Relaxed crystal structures

SrMg5 (P6/mmm), relaxed in r2SCAN:
{"group": "P6/mmm", "cell": {"a": 6.2, "c": 4.995}, "sites": [["Sr", "1a", 0, 0, 0], ["Mg", "2c", "1/3", "2/3", 0], ["Mg", "3g", 0.5, 0, 0.5]]}

NaAg5 (P6/mmm), relaxed in r2SCAN:
{"group": "P6/mmm", "cell": {"a": 5.567, "c": 4.598}, "sites": [["Na", "1a", 0, 0, 0], ["Ag", "2c", "1/3", "2/3", 0], ["Ag", "3g", 0.5, 0, 0.5]]}

ScBe5 (P6/mmm), relaxed in r2SCAN:
{"group": "P6/mmm", "cell": {"a": 4.534, "c": 3.51}, "sites": [["Sc", "1a", 0, 0, 0], ["Be", "2c", "1/3", "2/3", 0], ["Be", "3g", 0.5, 0, 0.5]]}
